Relaxed surfaces of FeCu2S3 (Pnma)

Miller indices refer to the conventional cell with roughly a = 6.1 Å, b = 10.9 Å, c = 6.4 Å. A slab's termination, or an adsorbate's site, needn't be the most stable one. Unless it was free, the lattice is the bulk crystal's, which may come from another functional.

A (100) slab (32 Cu, 16 Fe and 48 S atoms), relaxed in r2SCAN:
96
Lattice="12.6987 0 0 -6.3235 11.1107 0 0 0 24.8754" pbc="T T F"
S 8.416 1.929 7.751
S -1.052 3.631 7.805
S 5.367 3.722 7.757
S 2.189 5.513 7.802
S 8.407 5.506 7.778
S 5.254 7.485 7.751
S -4.214 9.186 7.805
S 2.205 9.278 7.757
S -0.973 11.068 7.802
S 5.246 11.061 7.778
S 2.128 1.816 7.944
S -1.034 7.371 7.944
Cu -2.197 5.473 8.444
Cu -5.359 11.028 8.444
Cu 7.543 0.01 8.528
Cu 10.509 1.768 8.533
Cu 4.35 1.891 8.451
Fe 1.07 3.719 8.473
Fe 7.417 3.706 8.511
Cu 4.381 5.565 8.528
Cu 7.347 7.323 8.533
Cu 1.188 7.446 8.451
Fe -2.092 9.274 8.473
Fe 4.255 9.262 8.511
Cu 5.358 0.026 10.108
Cu -1.094 3.649 10.117
Cu 2.196 5.582 10.108
Cu -4.256 9.205 10.117
Fe 2.134 1.786 10.2
Fe -1.028 7.342 10.2
S 7.439 3.666 10.822
S 4.277 9.222 10.822
S 7.479 0.003 10.865
S 4.245 1.828 10.93
S 10.552 1.795 10.872
S 1.097 3.676 10.888
S -2.1 5.524 10.929
S 4.317 5.559 10.865
S 1.084 7.383 10.93
S 7.39 7.351 10.872
S -2.065 9.231 10.888
S -5.262 11.08 10.929
Fe 8.472 1.83 11.635
Cu 5.314 3.717 11.644
Fe 5.31 7.386 11.635
Cu 2.152 9.273 11.644
Cu 8.439 5.537 11.657
Cu 5.277 11.092 11.657
Cu 1.098 0.019 13.218
Cu 4.223 1.838 13.232
Fe 1.065 3.725 13.24
Cu -2.064 5.574 13.218
Cu 1.062 7.393 13.232
Fe -2.097 9.28 13.24
S 11.637 0.031 13.947
S 5.292 3.727 13.946
S 8.475 5.586 13.947
S 2.13 9.283 13.946
S 8.44 1.879 13.988
S -1.015 3.76 14.003
S 2.058 5.552 14.01
S 5.278 7.435 13.988
S -4.176 9.315 14.003
S -1.103 11.107 14.01
S 2.098 1.889 14.053
S -1.063 7.445 14.053
Fe 7.403 3.769 14.675
Fe 4.241 9.324 14.675
Cu 10.631 1.906 14.758
Cu 4.179 5.529 14.767
Cu 7.469 7.462 14.758
Cu 1.017 11.084 14.767
Cu -0.972 3.787 16.342
Cu 1.994 5.546 16.348
Cu -4.134 9.343 16.342
Cu -1.168 11.101 16.348
Cu 11.734 0.083 16.431
Fe 2.12 1.849 16.365
Fe 8.467 1.836 16.402
Cu 5.187 3.665 16.425
Cu 8.572 5.638 16.431
Fe -1.041 7.405 16.365
Fe 5.305 7.392 16.402
Cu 2.025 9.22 16.425
S 7.409 3.739 16.931
S 4.247 9.295 16.931
S 1.13 0.05 17.097
S 7.348 0.042 17.073
S 4.17 1.833 17.118
S 10.589 1.924 17.071
S 1.121 3.626 17.125
S -2.032 5.605 17.097
S 4.186 5.598 17.073
S 1.008 7.388 17.118
S 7.427 7.48 17.071
S -2.041 9.182 17.125

A (100) slab with CO2H added as an adsorbate (1 C, 32 Cu, 16 Fe, 1 H, 2 O and 48 S atoms, net moment 0.1 μB), relaxed in r2SCAN with the first 48 atoms held:
100
Lattice="12.6987 0 0 -6.3235 11.1107 0 0 0 24.8754" pbc="T T F"
S 8.416 1.929 6.501
S 5.367 3.722 6.507
S 8.407 5.506 6.528
S 5.254 7.485 6.501
S 2.205 9.278 6.507
S 5.246 11.061 6.528
S -1.052 3.631 6.555
S 2.189 5.513 6.552
S -4.214 9.186 6.555
S -0.973 11.068 6.552
S 2.128 1.816 6.694
S -1.034 7.371 6.694
Cu 4.35 1.891 7.201
Fe 1.07 3.719 7.223
Cu -2.197 5.473 7.194
Cu 1.188 7.446 7.201
Fe -2.092 9.274 7.223
Cu -5.359 11.028 7.194
Cu 7.543 0.01 7.278
Cu 10.509 1.768 7.283
Fe 7.417 3.706 7.261
Cu 4.381 5.565 7.278
Cu 7.347 7.323 7.283
Fe 4.255 9.262 7.261
Cu 5.358 0.026 8.858
Cu -1.094 3.649 8.867
Cu 2.196 5.582 8.858
Cu -4.256 9.205 8.867
Fe 2.134 1.786 8.95
Fe -1.028 7.342 8.95
S 7.479 0.003 9.615
S 10.552 1.795 9.622
S 1.097 3.676 9.638
S 7.439 3.666 9.572
S 4.317 5.559 9.615
S 7.39 7.351 9.622
S -2.065 9.231 9.638
S 4.277 9.222 9.572
S 4.245 1.828 9.68
S -2.1 5.524 9.679
S 1.084 7.383 9.68
S -5.262 11.08 9.679
Fe 8.472 1.83 10.385
Cu 5.314 3.717 10.394
Cu 8.439 5.537 10.407
Fe 5.31 7.386 10.385
Cu 2.152 9.273 10.394
Cu 5.277 11.092 10.407
Cu 4.253 1.836 12.008
Fe 1.066 3.734 11.988
Cu -2.07 5.551 11.963
Cu 1.089 7.406 11.979
Cu -5.231 11.099 11.961
S 11.64 0.023 12.704
S 8.466 1.88 12.741
S 5.313 3.734 12.703
S 8.484 5.587 12.703
S 5.285 7.423 12.743
S 2.146 9.284 12.699
S -1.038 11.102 12.732
S 2.101 1.874 12.756
S -1.001 3.766 12.791
S 2.065 5.553 12.769
S -1.021 7.374 12.827
S -4.191 9.303 12.776
Fe 7.426 3.764 13.438
Fe -2.077 9.268 13.408
Fe 4.254 9.313 13.438
Cu 10.651 1.905 13.523
Cu 4.179 5.529 13.529
Cu 7.463 7.442 13.531
Cu 1.07 11.096 13.543
Fe 1.971 1.851 15.024
Cu 5.316 0.05 15.066
Cu -0.975 3.776 15.14
Cu 5.27 3.777 15.14
Cu 2.012 5.551 15.097
Fe -0.987 7.336 15.094
Cu -4.262 9.359 15.099
Cu 11.722 0.083 15.191
Fe 8.484 1.843 15.16
Cu 8.612 5.656 15.172
Fe 5.307 7.385 15.166
Cu 2.05 9.196 15.195
S 7.455 3.753 15.695
S -2.043 9.234 15.679
S 4.262 9.281 15.691
S 4.182 1.883 15.763
S 10.584 1.914 15.839
S 7.436 0.029 15.866
S 1.093 0.065 15.933
S 1.128 3.659 15.939
S -2.017 5.591 15.898
S 4.181 5.611 15.856
S 1.037 7.377 15.913
S 7.417 7.451 15.856
H 2.582 2.955 17.541
C 4.22 1.948 17.64
O 5.113 1.421 18.217
O 3.236 2.618 18.194

A (100) slab (32 Cu, 16 Fe and 48 S atoms, net moment 1 μB), relaxed in r2SCAN with the first 48 atoms held:
96
Lattice="12.6987 0 0 -6.3235 11.1107 0 0 0 24.8754" pbc="T T F"
S 8.416 1.929 6.501
S 5.367 3.722 6.507
S 8.407 5.506 6.528
S 5.254 7.485 6.501
S 2.205 9.278 6.507
S 5.246 11.061 6.528
S -1.052 3.631 6.555
S 2.189 5.513 6.552
S -4.214 9.186 6.555
S -0.973 11.068 6.552
S 2.128 1.816 6.694
S -1.034 7.371 6.694
Cu 4.35 1.891 7.201
Fe 1.07 3.719 7.223
Cu -2.197 5.473 7.194
Cu 1.188 7.446 7.201
Fe -2.092 9.274 7.223
Cu -5.359 11.028 7.194
Cu 7.543 0.01 7.278
Cu 10.509 1.768 7.283
Fe 7.417 3.706 7.261
Cu 4.381 5.565 7.278
Cu 7.347 7.323 7.283
Fe 4.255 9.262 7.261
Cu 5.358 0.026 8.858
Cu -1.094 3.649 8.867
Cu 2.196 5.582 8.858
Cu -4.256 9.205 8.867
Fe 2.134 1.786 8.95
Fe -1.028 7.342 8.95
S 7.479 0.003 9.615
S 10.552 1.795 9.622
S 1.097 3.676 9.638
S 7.439 3.666 9.572
S 4.317 5.559 9.615
S 7.39 7.351 9.622
S -2.065 9.231 9.638
S 4.277 9.222 9.572
S 4.245 1.828 9.68
S -2.1 5.524 9.679
S 1.084 7.383 9.68
S -5.262 11.08 9.679
Fe 8.472 1.83 10.385
Cu 5.314 3.717 10.394
Cu 8.439 5.537 10.407
Fe 5.31 7.386 10.385
Cu 2.152 9.273 10.394
Cu 5.277 11.092 10.407
Cu 1.104 0.016 11.968
Cu 4.22 1.843 11.981
Fe 1.078 3.71 11.994
Cu -2.074 5.552 11.963
Cu 1.093 7.398 11.98
S 11.642 0.025 12.702
S 8.454 1.886 12.74
S 5.296 3.73 12.698
S 8.477 5.587 12.703
S 5.275 7.43 12.744
S 2.136 9.287 12.7
S 5.26 0.023 12.751
S 2.107 1.875 12.822
S -1.002 3.759 12.765
S 2.063 5.543 12.768
S -1.023 7.378 12.818
S -4.199 9.303 12.762
Fe 7.405 3.768 13.431
Fe -2.08 9.275 13.392
Fe 4.244 9.321 13.435
Cu 10.643 1.908 13.51
Cu 4.18 5.523 13.529
Cu 7.457 7.445 13.526
Cu 1.045 11.093 13.533
Cu 5.224 0.14 15.078
Fe 2.116 1.863 15.14
Cu -0.96 3.781 15.111
Cu 2.006 5.537 15.111
Fe -0.988 7.336 15.086
Cu -4.28 9.372 15.09
Cu 11.726 0.079 15.18
Fe 8.482 1.852 15.157
Cu 5.208 3.686 15.185
Cu 8.598 5.653 15.174
Fe 5.296 7.392 15.163
Cu 2.023 9.212 15.198
S 7.425 3.752 15.684
S -2.054 9.238 15.656
S 4.245 9.295 15.69
S 7.382 0.052 15.845
S 10.592 1.92 15.824
S 4.186 5.6 15.837
S 1.101 0.099 15.907
S 4.149 1.89 15.918
S 1.125 3.631 15.898
S -2.021 5.581 15.889
S 1.041 7.373 15.918
S 7.413 7.463 15.852

A (100) slab with CO2H added as an adsorbate (1 C, 32 Cu, 16 Fe, 1 H, 2 O and 48 S atoms, net moment 1.8 μB), relaxed in r2SCAN with the first 48 atoms held:
100
Lattice="12.6987 0 0 -6.3235 11.1107 0 0 0 24.8754" pbc="T T F"
S 8.416 1.929 6.501
S 5.367 3.722 6.507
S 8.407 5.506 6.528
S 5.254 7.485 6.501
S 2.205 9.278 6.507
S 5.246 11.061 6.528
S -1.052 3.631 6.555
S 2.189 5.513 6.552
S -4.214 9.186 6.555
S -0.973 11.068 6.552
S 2.128 1.816 6.694
S -1.034 7.371 6.694
Cu 4.35 1.891 7.201
Fe 1.07 3.719 7.223
Cu -2.197 5.473 7.194
Cu 1.188 7.446 7.201
Fe -2.092 9.274 7.223
Cu -5.359 11.028 7.194
Cu 7.543 0.01 7.278
Cu 10.509 1.768 7.283
Fe 7.417 3.706 7.261
Cu 4.381 5.565 7.278
Cu 7.347 7.323 7.283
Fe 4.255 9.262 7.261
Cu 5.358 0.026 8.858
Cu -1.094 3.649 8.867
Cu 2.196 5.582 8.858
Cu -4.256 9.205 8.867
Fe 2.134 1.786 8.95
Fe -1.028 7.342 8.95
S 7.479 0.003 9.615
S 10.552 1.795 9.622
S 1.097 3.676 9.638
S 7.439 3.666 9.572
S 4.317 5.559 9.615
S 7.39 7.351 9.622
S -2.065 9.231 9.638
S 4.277 9.222 9.572
S 4.245 1.828 9.68
S -2.1 5.524 9.679
S 1.084 7.383 9.68
S -5.262 11.08 9.679
Fe 8.472 1.83 10.385
Cu 5.314 3.717 10.394
Cu 8.439 5.537 10.407
Fe 5.31 7.386 10.385
Cu 2.152 9.273 10.394
Cu 5.277 11.092 10.407
Cu -2.087 5.568 12.011
Fe -2.104 9.365 11.992
Cu -5.253 11.1 11.967
S 8.422 5.602 12.647
S 2.143 9.288 12.648
S 11.611 0.026 12.705
S 5.273 0.062 12.702
S 8.405 1.904 12.746
S 5.278 3.717 12.653
S -1.075 7.516 12.731
S 2.082 5.55 12.751
S 5.287 7.424 12.755
S -4.173 9.331 12.8
S 2.019 1.849 12.879
S -1.153 3.834 13.091
Fe 7.376 3.821 13.432
Fe 4.23 9.307 13.439
Cu 4.208 1.892 13.531
Cu 10.567 1.863 13.535
Fe 1.004 3.746 13.504
Cu 7.498 7.448 13.538
Cu 1.072 7.45 13.481
Cu 1.049 11.056 13.542
Cu 4.198 5.485 13.561
Fe -1.156 7.631 15.016
Fe 2.012 1.761 15.144
Fe 8.398 1.875 15.148
Cu 2.072 5.628 15.114
Cu -4.154 9.316 15.141
Cu -1.144 11.04 15.062
Cu 11.736 0.068 15.156
Fe 5.326 7.374 15.155
Cu 5.155 3.695 15.364
S -2.333 5.903 15.364
Cu 2.058 9.294 15.355
Cu -1.302 3.963 15.615
S 7.368 3.782 15.677
S 4.274 9.269 15.699
S 1.062 3.684 15.774
S 0.922 7.441 15.819
S 7.43 7.409 15.843
S 7.322 0.078 15.853
S 4.138 1.794 15.859
S 10.484 1.807 15.851
S 4.189 5.631 15.901
S -2.101 9.282 16.037
S -5.247 11.084 15.957
Cu 8.546 5.636 16.568
O -1.363 4.162 17.647
O 9.236 4.855 18.158
C -2.298 4.444 18.422
H -2.091 4.312 19.496

A (100) slab (32 Cu, 16 Fe and 48 S atoms, net moment 1 μB), relaxed in r2SCAN with the first 48 atoms held:
96
Lattice="12.6987 0 0 -6.3235 11.1107 0 0 0 24.8754" pbc="T T F"
S 8.416 1.929 6.501
S 5.367 3.722 6.507
S 8.407 5.506 6.528
S 5.254 7.485 6.501
S 2.205 9.278 6.507
S 5.246 11.061 6.528
S -1.052 3.631 6.555
S 2.189 5.513 6.552
S -4.214 9.186 6.555
S -0.973 11.068 6.552
S 2.128 1.816 6.694
S -1.034 7.371 6.694
Cu 4.35 1.891 7.201
Fe 1.07 3.719 7.223
Cu -2.197 5.473 7.194
Cu 1.188 7.446 7.201
Fe -2.092 9.274 7.223
Cu -5.359 11.028 7.194
Cu 7.543 0.01 7.278
Cu 10.509 1.768 7.283
Fe 7.417 3.706 7.261
Cu 4.381 5.565 7.278
Cu 7.347 7.323 7.283
Fe 4.255 9.262 7.261
Cu 5.358 0.026 8.858
Cu -1.094 3.649 8.867
Cu 2.196 5.582 8.858
Cu -4.256 9.205 8.867
Fe 2.134 1.786 8.95
Fe -1.028 7.342 8.95
S 7.479 0.003 9.615
S 10.552 1.795 9.622
S 1.097 3.676 9.638
S 7.439 3.666 9.572
S 4.317 5.559 9.615
S 7.39 7.351 9.622
S -2.065 9.231 9.638
S 4.277 9.222 9.572
S 4.245 1.828 9.68
S -2.1 5.524 9.679
S 1.084 7.383 9.68
S -5.262 11.08 9.679
Fe 8.472 1.83 10.385
Cu 5.314 3.717 10.394
Cu 8.439 5.537 10.407
Fe 5.31 7.386 10.385
Cu 2.152 9.273 10.394
Cu 5.277 11.092 10.407
Cu -2.065 5.58 11.968
Fe -2.085 9.302 12.003
Cu -5.246 11.105 11.961
S 11.623 0.026 12.708
S 8.429 1.877 12.747
S 5.28 3.701 12.655
S 2.099 5.576 12.748
S 8.462 5.583 12.701
S 5.279 7.429 12.745
S 2.123 9.255 12.654
S -1.04 11.108 12.736
S -1.055 3.764 12.782
S -4.159 9.345 12.794
S 2.067 1.838 12.864
S -1.153 7.451 12.894
Fe 1.052 3.744 13.447
Fe 7.373 3.771 13.431
Fe 4.217 9.318 13.433
Cu 4.247 1.853 13.531
Cu 10.608 1.891 13.53
Cu 1.036 7.437 13.525
Cu 7.478 7.479 13.5
Cu 4.221 5.488 13.558
Cu 1.062 11.035 13.559
Fe 2.04 1.766 15.128
Cu -1.16 3.832 15.107
Cu 2.109 5.615 15.115
Fe 5.321 7.407 15.145
Cu -4.143 9.356 15.143
Cu -1.134 11.007 15.102
Cu 11.73 0.102 15.168
Fe 8.45 1.847 15.151
Cu 8.552 5.644 15.164
Fe -1.158 7.422 15.19
Cu 5.19 3.685 15.345
Cu 2.055 9.286 15.342
S 1.049 3.687 15.724
S 7.411 3.746 15.691
S 4.269 9.298 15.692
S 7.416 7.477 15.819
S 7.338 0.072 15.871
S 4.167 1.786 15.861
S 10.553 1.907 15.861
S 4.233 5.625 15.893
S 0.967 7.422 15.866
S -2.111 5.637 15.989
S -2.089 9.199 16
S -5.244 11.109 15.965

A (100) slab with CO2H added as an adsorbate (1 C, 32 Cu, 16 Fe, 1 H, 2 O and 48 S atoms, net moment 1.2 μB), relaxed in r2SCAN with the first 48 atoms held:
100
Lattice="12.6987 0 0 -6.3235 11.1107 0 0 0 24.8754" pbc="T T F"
S 8.416 1.929 6.501
S 5.367 3.722 6.507
S 8.407 5.506 6.528
S 5.254 7.485 6.501
S 2.205 9.278 6.507
S 5.246 11.061 6.528
S -1.052 3.631 6.555
S 2.189 5.513 6.552
S -4.214 9.186 6.555
S -0.973 11.068 6.552
S 2.128 1.816 6.694
S -1.034 7.371 6.694
Cu 4.35 1.891 7.201
Fe 1.07 3.719 7.223
Cu -2.197 5.473 7.194
Cu 1.188 7.446 7.201
Fe -2.092 9.274 7.223
Cu -5.359 11.028 7.194
Cu 7.543 0.01 7.278
Cu 10.509 1.768 7.283
Fe 7.417 3.706 7.261
Cu 4.381 5.565 7.278
Cu 7.347 7.323 7.283
Fe 4.255 9.262 7.261
Cu 5.358 0.026 8.858
Cu -1.094 3.649 8.867
Cu 2.196 5.582 8.858
Cu -4.256 9.205 8.867
Fe 2.134 1.786 8.95
Fe -1.028 7.342 8.95
S 7.479 0.003 9.615
S 10.552 1.795 9.622
S 1.097 3.676 9.638
S 7.439 3.666 9.572
S 4.317 5.559 9.615
S 7.39 7.351 9.622
S -2.065 9.231 9.638
S 4.277 9.222 9.572
S 4.245 1.828 9.68
S -2.1 5.524 9.679
S 1.084 7.383 9.68
S -5.262 11.08 9.679
Fe 8.472 1.83 10.385
Cu 5.314 3.717 10.394
Cu 8.439 5.537 10.407
Fe 5.31 7.386 10.385
Cu 2.152 9.273 10.394
Cu 5.277 11.092 10.407
Cu -2.067 5.508 12.045
Cu -5.235 11.095 11.972
S -0.996 3.644 12.549
S 8.455 5.551 12.649
S 11.625 0.015 12.716
S 5.301 3.7 12.659
S 2.152 9.264 12.658
S 5.291 0.036 12.756
S 8.461 1.879 12.755
S 2.091 5.5 12.777
S -1.059 7.425 12.823
S 5.287 7.389 12.758
S -4.231 9.286 12.812
S 2.055 1.819 12.928
Fe 7.401 3.775 13.443
Fe -2.105 9.317 13.432
Fe 4.248 9.289 13.443
Fe 0.961 3.706 13.467
Cu 1.122 7.421 13.51
Cu 7.496 7.368 13.537
Cu 4.241 1.894 13.572
Cu 10.658 1.949 13.552
Cu 4.209 5.457 13.584
Cu 1.082 11.039 13.579
Cu 5.296 0.072 15.136
Cu 11.753 0.066 15.146
Cu 2.072 5.546 15.138
Fe -1.085 7.366 15.082
Fe 1.995 1.777 15.192
Fe 8.473 1.864 15.152
Fe 5.352 7.347 15.169
Cu -4.295 9.303 15.155
Cu 5.204 3.703 15.398
Cu 2.096 9.259 15.368
S -2.149 5.587 15.584
S 7.42 3.747 15.686
S -2.078 9.245 15.713
S 4.315 9.257 15.701
S 10.57 1.859 15.83
S 0.918 3.681 15.751
S 7.469 7.334 15.842
S 7.418 0.065 15.908
S 4.121 1.841 15.921
S 4.196 5.614 15.921
S 0.996 7.399 15.871
S -5.254 11.1 16.031
Cu -1.202 3.831 16.52
Cu 8.606 5.593 16.623
O -1.688 3.966 18.401
O 8.979 4.972 18.396
C 9.979 4.431 18.936
H 9.932 4.353 20.033

A (100) slab with CO2H added as an adsorbate (1 C, 32 Cu, 16 Fe, 1 H, 2 O and 48 S atoms, net moment 0.6 μB), relaxed in r2SCAN with the first 48 atoms held:
100
Lattice="12.6987 0 0 -6.3235 11.1107 0 0 0 24.8754" pbc="T T F"
S 8.416 1.929 6.501
S 5.367 3.722 6.507
S 8.407 5.506 6.528
S 5.254 7.485 6.501
S 2.205 9.278 6.507
S 5.246 11.061 6.528
S -1.052 3.631 6.555
S 2.189 5.513 6.552
S -4.214 9.186 6.555
S -0.973 11.068 6.552
S 2.128 1.816 6.694
S -1.034 7.371 6.694
Cu 4.35 1.891 7.201
Fe 1.07 3.719 7.223
Cu -2.197 5.473 7.194
Cu 1.188 7.446 7.201
Fe -2.092 9.274 7.223
Cu -5.359 11.028 7.194
Cu 7.543 0.01 7.278
Cu 10.509 1.768 7.283
Fe 7.417 3.706 7.261
Cu 4.381 5.565 7.278
Cu 7.347 7.323 7.283
Fe 4.255 9.262 7.261
Cu 5.358 0.026 8.858
Cu -1.094 3.649 8.867
Cu 2.196 5.582 8.858
Cu -4.256 9.205 8.867
Fe 2.134 1.786 8.95
Fe -1.028 7.342 8.95
S 7.479 0.003 9.615
S 10.552 1.795 9.622
S 1.097 3.676 9.638
S 7.439 3.666 9.572
S 4.317 5.559 9.615
S 7.39 7.351 9.622
S -2.065 9.231 9.638
S 4.277 9.222 9.572
S 4.245 1.828 9.68
S -2.1 5.524 9.679
S 1.084 7.383 9.68
S -5.262 11.08 9.679
Fe 8.472 1.83 10.385
Cu 5.314 3.717 10.394
Cu 8.439 5.537 10.407
Fe 5.31 7.386 10.385
Cu 2.152 9.273 10.394
Cu 5.277 11.092 10.407
Cu -2.077 5.549 11.962
Cu -5.246 11.098 12.003
S 2.12 9.249 12.649
S 11.614 0.006 12.716
S 5.297 3.702 12.658
S 2.136 5.579 12.739
S 8.468 5.565 12.711
S -4.178 9.274 12.73
S -1.007 11.09 12.723
S 2.107 1.863 12.829
S 8.438 1.863 12.756
S -1.047 3.739 12.76
S 5.271 7.414 12.754
S -1.081 7.368 12.897
Fe 1.059 3.76 13.427
Fe 4.202 9.294 13.448
Cu 4.289 1.842 13.501
Cu 10.621 1.885 13.54
Fe 7.381 3.753 13.451
Cu 7.442 7.427 13.525
Fe -2.084 9.291 13.454
Cu 4.239 5.466 13.594
Cu 1.097 7.432 13.572
Cu 1.095 11.024 13.6
Cu -4.243 9.256 15.046
Cu 5.299 0.056 15.093
Fe 2.11 1.876 15.069
Cu -1.154 3.835 15.083
Cu 2.132 5.614 15.116
Cu 11.573 0.065 15.165
Fe 8.478 1.852 15.168
Cu 8.57 5.641 15.16
Fe -1.12 7.33 15.161
Fe 5.309 7.396 15.167
Cu 5.224 3.716 15.394
Cu 2.009 9.255 15.415
S 1.05 3.701 15.717
S 7.435 3.743 15.707
S -2.088 9.256 15.749
S 4.224 9.257 15.714
S 1.028 0.006 15.823
S 7.391 0.082 15.933
S 4.165 1.836 15.927
S 10.563 1.925 15.887
S 4.23 5.625 15.932
S 0.977 7.375 15.93
S 7.395 7.434 15.877
S -2.107 5.599 16.03
H 2.804 0.68 17.579
C -5.27 11.023 17.684
O 2.178 0.328 18.24
O 6.495 10.587 18.27

A (100) slab (32 Cu, 16 Fe and 48 S atoms), relaxed in r2SCAN with the first 48 atoms held:
96
Lattice="12.6987 0 0 -6.3235 11.1107 0 0 0 24.8754" pbc="T T F"
S 8.416 1.929 6.501
S 5.367 3.722 6.507
S 8.407 5.506 6.528
S 5.254 7.485 6.501
S 2.205 9.278 6.507
S 5.246 11.061 6.528
S -1.052 3.631 6.555
S 2.189 5.513 6.552
S -4.214 9.186 6.555
S -0.973 11.068 6.552
S 2.128 1.816 6.694
S -1.034 7.371 6.694
Cu 4.35 1.891 7.201
Fe 1.07 3.719 7.223
Cu -2.197 5.473 7.194
Cu 1.188 7.446 7.201
Fe -2.092 9.274 7.223
Cu -5.359 11.028 7.194
Cu 7.543 0.01 7.278
Cu 10.509 1.768 7.283
Fe 7.417 3.706 7.261
Cu 4.381 5.565 7.278
Cu 7.347 7.323 7.283
Fe 4.255 9.262 7.261
Cu 5.358 0.026 8.858
Cu -1.094 3.649 8.867
Cu 2.196 5.582 8.858
Cu -4.256 9.205 8.867
Fe 2.134 1.786 8.95
Fe -1.028 7.342 8.95
S 7.479 0.003 9.615
S 10.552 1.795 9.622
S 1.097 3.676 9.638
S 7.439 3.666 9.572
S 4.317 5.559 9.615
S 7.39 7.351 9.622
S -2.065 9.231 9.638
S 4.277 9.222 9.572
S 4.245 1.828 9.68
S -2.1 5.524 9.679
S 1.084 7.383 9.68
S -5.262 11.08 9.679
Fe 8.472 1.83 10.385
Cu 5.314 3.717 10.394
Cu 8.439 5.537 10.407
Fe 5.31 7.386 10.385
Cu 2.152 9.273 10.394
Cu 5.277 11.092 10.407
Cu 1.095 0.015 11.964
Cu -2.066 5.57 11.964
S 11.635 0.035 12.71
S 5.29 3.72 12.654
S 8.473 5.59 12.71
S 2.128 9.275 12.655
S 5.29 0.026 12.758
S 8.434 1.882 12.751
S -1.041 3.769 12.787
S 2.13 5.58 12.757
S 5.272 7.437 12.752
S -4.204 9.325 12.789
S 2.082 1.846 12.896
S -1.081 7.401 12.896
Fe 7.379 3.777 13.44
Fe 4.218 9.332 13.44
Cu 10.615 1.902 13.528
Fe 1.065 3.76 13.46
Cu 7.454 7.457 13.528
Fe -2.098 9.316 13.46
Cu 4.264 1.898 13.566
Cu 4.24 5.488 13.596
Cu 1.101 7.449 13.563
Cu 1.077 11.046 13.593
Cu 5.287 0.07 15.134
Cu -1.151 3.847 15.118
Cu 2.124 5.627 15.135
Cu -4.314 9.404 15.119
Cu 11.73 0.112 15.157
Fe 2.043 1.801 15.164
Fe 8.475 1.871 15.158
Cu 8.567 5.667 15.158
Fe -1.119 7.355 15.164
Fe 5.314 7.427 15.158
Cu 5.213 3.735 15.407
Cu 2.053 9.29 15.393
S 1.05 3.716 15.739
S 7.431 3.761 15.699
S -2.112 9.27 15.739
S 4.27 9.317 15.699
S 7.396 0.099 15.929
S 4.151 1.864 15.918
S 10.567 1.918 15.859
S 4.234 5.657 15.931
S 0.989 7.421 15.917
S 7.406 7.473 15.859
S 1.05 0.068 16.034
S -2.112 5.622 16.033
